Relaxed structures: Fm-3m KI(110) on F-43m InP(110)

2 cells of KI(110) on 3 of InP(110), with [001] along [1-1-2]; the film is strained by +2.8% and +2.8% in the plane and −2.0% along its normal. The learned potential PET-MAD placed the film on the substrate, for up to three pairs of terminations. DFT then relaxed up to 6 Å on each side of the interface, with the rest of the substrate held and the rest of the film rigid, and the same atoms of each slab alone.

The strained slab of Fm-3m KI(110) alone (16 I and 16 K atoms), relaxed in r2SCAN+rVV10:
32
Lattice="4.162 5.886 0 -8.3241 5.886 0 0 0 30.24" pbc="T T F"
I -0.276 2.254 6.645
I -4.434 5.202 6.647
K 1.808 5.187 6.753
K -2.351 8.134 6.755
K -2.35 3.727 8.991
K -6.512 6.674 8.989
I -0.267 6.67 9.044
I -4.429 9.614 9.044
I -0.272 2.252 11.478
I -4.434 5.195 11.478
K 1.809 5.195 11.478
K -2.353 8.138 11.478
K -2.353 3.724 13.907
K -6.515 6.667 13.907
I -0.272 6.667 13.907
I -4.434 9.61 13.907
I -0.272 2.252 16.335
I -4.434 5.195 16.335
K 1.809 5.195 16.335
K -2.353 8.138 16.335
K -2.353 3.724 18.764
K -6.515 6.667 18.764
I -0.272 6.667 18.764
I -4.434 9.61 18.764
I -0.268 2.259 21.204
I -4.43 5.202 21.204
K 1.816 5.204 21.247
K -2.346 8.147 21.247
K -2.352 3.726 23.489
K -6.514 6.669 23.489
I -0.269 6.671 23.596
I -4.431 9.614 23.596
